Relaxed structures from a DFT study of gaseous C2HF; name: fluoroacetylene

They can include metastable forms and fragments. An ion may have rearranged or come apart. Learned potentials proposed many of the starting structures.

The neutral form of the molecule with SMILES C#CF (2 C, 1 F and 1 H atoms, singlet), relaxed in ωB97X-D3(BJ):
4
pbc="F F F"
C -0.648 -0.035 0.008
C 0.541 0.029 -0.007
F 1.818 0.097 -0.023
H -1.711 -0.091 0.022

The cation of the molecule with SMILES C#CF (2 C, 1 F and 1 H atoms, charge +1, doublet), relaxed in ωB97X-D3(BJ):
4
pbc="F F F"
C -0.64 0.108 0.077
C 0.573 -0.097 -0.068
F 1.766 -0.299 -0.211
H -1.698 0.288 0.203

The anion of the molecule with SMILES C#CF (2 C, 1 F and 1 H atoms, charge -1, doublet), relaxed in ωB97X-D3(BJ):
4
pbc="F F F"
C -0.505 -0.428 0.26
C 0.371 0.344 -0.304
F 1.463 0.94 0.354
H -1.328 -0.856 -0.31
